Relaxed structures: P63/mmc Ru(10-11) on P21/c ZrO2(110)

6 cells of Ru(10-11) on 2 of ZrO2(110), with [1-210] along [001]; the film is strained by +0.4% and −2.1% in the plane and +0.8% along its normal. The learned potential PET-MAD placed the film on the substrate, for up to three pairs of terminations. DFT then relaxed up to 6 Å on each side of the interface, with the rest of the substrate held and the rest of the film rigid, and the same atoms of each slab alone.

The slab of P21/c ZrO2(110) alone (80 O and 40 Zr atoms), relaxed in r2SCAN+rVV10:
120
Lattice="5.3182 0 0 -1.6613 14.559 0 0 0 30.24" pbc="T T F"
O 2.781 4.173 6.797
O 1.95 11.453 6.797
O 0.261 4.269 6.852
O 3.083 7.166 6.928
O -0.569 11.549 6.852
O 2.252 14.445 6.928
O 1.305 0.494 7.134
O 0.474 7.774 7.134
Zr 1.434 2.585 7.171
Zr 0.604 9.865 7.171
Zr 1.537 5.926 7.298
Zr 0.707 13.206 7.298
O -0.242 2.266 8.292
O -1.073 9.546 8.292
Zr 4.104 4.085 8.425
Zr 3.273 11.365 8.425
Zr 4.939 0.221 8.579
Zr 4.108 7.501 8.579
O 2.435 2.708 8.822
O 1.604 9.987 8.822
O 0.057 5.817 8.888
O -0.774 13.097 8.888
O 2.694 5.721 9.004
O 1.864 13.001 9.004
O 1.086 0.74 10.433
O 3.739 0.65 10.352
O 2.908 7.93 10.352
O 0.255 8.019 10.433
O 4.097 3.644 10.522
O 3.266 10.924 10.522
Zr 1.443 6.253 10.663
Zr 0.613 13.533 10.663
Zr 2.371 2.401 10.867
Zr 1.54 9.68 10.867
O 1.438 4.216 11.106
O 0.607 11.496 11.106
O -0.305 5.966 11.835
O -1.136 13.246 11.835
Zr 4.959 0.512 12.144
Zr 4.128 7.791 12.144
Zr -0.304 3.964 12.337
Zr -1.135 11.244 12.337
O 2.354 6.591 12.443
O 1.523 13.871 12.443
O 0.927 2.185 12.552
O 3.587 2.24 12.605
O 0.097 9.465 12.552
O 2.756 9.519 12.605
O 3.727 4.419 13.998
O 2.897 11.699 13.998
O 1.068 4.474 14.051
O 0.238 11.753 14.051
O 4.96 0.068 14.159
O 4.129 7.347 14.159
Zr 2.3 2.695 14.266
Zr 1.469 9.974 14.266
Zr 2.355 6.147 14.458
Zr 1.524 13.427 14.458
O 2.301 0.693 14.767
O 1.47 7.972 14.767
O 0.525 2.43 15.474
O -0.305 9.709 15.474
Zr -0.359 4.255 15.782
Zr -1.19 11.535 15.782
Zr 0.526 0.428 15.975
Zr -0.304 7.708 15.975
O 3.184 3.055 16.081
O 2.354 10.335 16.081
O 0.927 5.928 16.19
O 3.587 5.983 16.243
O 0.097 13.208 16.19
O 2.756 13.263 16.243
O 4.558 0.883 17.636
O 3.727 8.162 17.636
O 1.899 0.938 17.689
O 1.068 8.217 17.689
O -0.358 3.811 17.798
O -1.189 11.09 17.798
Zr 2.3 6.438 17.904
Zr 1.469 13.717 17.904
Zr 3.185 2.611 18.097
Zr 2.355 9.89 18.097
O 2.301 4.436 18.405
O 1.47 11.716 18.405
O 0.557 6.184 19.145
O -0.274 13.464 19.145
Zr 0.457 0.718 19.381
Zr -0.373 7.998 19.381
Zr 0.551 4.147 19.579
Zr -0.28 11.427 19.579
O 3.216 6.751 19.718
O 2.385 14.03 19.718
O 1.743 2.38 19.809
O 0.912 9.66 19.809
O 4.41 2.467 19.888
O 3.579 9.747 19.888
O 4.612 4.676 21.234
O 3.781 11.956 21.234
O 0.376 0.428 21.426
O 1.93 4.583 21.351
O -0.454 7.707 21.426
O 1.099 11.862 21.351
Zr 3.206 2.894 21.652
Zr 2.375 10.174 21.652
Zr 3.21 6.316 21.816
Zr 2.379 13.596 21.816
O 3.049 0.85 21.924
O 2.219 8.13 21.924
Zr 0.464 4.472 22.944
Zr -0.367 11.752 22.944
Zr 1.396 0.541 23.071
O 1.537 2.629 23.107
Zr 0.565 7.821 23.071
O 0.706 9.909 23.107
O 4.247 3.22 23.29
O 3.416 10.499 23.29
O 1.747 6.133 23.383
O 4.54 6.223 23.435
O 0.916 13.412 23.384
O 3.709 13.503 23.435

The strained slab of P63/mmc Ru(10-11) alone (72 Ru atoms), relaxed in r2SCAN+rVV10:
72
Lattice="5.3182 0 0 -1.6613 14.559 0 0 0 24" pbc="T T F"
Ru 0.997 0.91 6.786
Ru 3.656 0.91 6.786
Ru -0.443 5.763 6.786
Ru 2.216 5.763 6.786
Ru 0.776 10.616 6.786
Ru 3.435 10.616 6.786
Ru 0.914 3.548 7.075
Ru 3.573 3.548 7.075
Ru -0.526 8.401 7.075
Ru 2.133 8.401 7.075
Ru 0.692 13.254 7.075
Ru 3.352 13.254 7.075
Ru 2.299 2.033 8.736
Ru 4.958 2.033 8.736
Ru 0.859 6.886 8.736
Ru 3.518 6.886 8.736
Ru -0.581 11.739 8.736
Ru 2.078 11.739 8.736
Ru -0.429 4.655 9.053
Ru 2.23 4.655 9.053
Ru 0.79 9.508 9.053
Ru 3.449 9.508 9.053
Ru -0.65 14.361 9.053
Ru 2.009 14.361 9.053
Ru 0.941 3.173 10.805
Ru 3.6 3.173 10.805
Ru -0.499 8.026 10.805
Ru 2.16 8.026 10.805
Ru 0.719 12.879 10.805
Ru 3.378 12.879 10.805
Ru 2.315 0.933 11.149
Ru 4.974 0.933 11.149
Ru 0.875 5.786 11.149
Ru 3.534 5.786 11.149
Ru -0.565 10.639 11.149
Ru 2.094 10.639 11.149
Ru -0.413 4.31 12.856
Ru 2.246 4.31 12.856
Ru 0.805 9.163 12.856
Ru 3.465 9.163 12.856
Ru -0.635 14.016 12.856
Ru 2.024 14.016 12.856
Ru 0.959 2.064 13.187
Ru 3.618 2.064 13.187
Ru -0.481 6.917 13.187
Ru 2.178 6.917 13.187
Ru 0.738 11.77 13.187
Ru 3.397 11.77 13.187
Ru 2.334 0.578 14.95
Ru 4.993 0.578 14.95
Ru 0.894 5.431 14.95
Ru 3.553 5.431 14.95
Ru -0.546 10.284 14.95
Ru 2.113 10.284 14.95
Ru 2.262 3.189 15.248
Ru 4.921 3.189 15.248
Ru 0.821 8.042 15.248
Ru 3.481 8.042 15.248
Ru -0.619 12.895 15.248
Ru 2.04 12.895 15.248
Ru 0.988 1.656 16.944
Ru 3.647 1.656 16.944
Ru -0.452 6.509 16.944
Ru 2.207 6.509 16.944
Ru 0.767 11.362 16.944
Ru 3.426 11.362 16.944
Ru 0.908 4.28 17.218
Ru 3.567 4.28 17.218
Ru -0.533 9.133 17.218
Ru 2.127 9.133 17.218
Ru 0.686 13.987 17.218
Ru 3.346 13.987 17.218
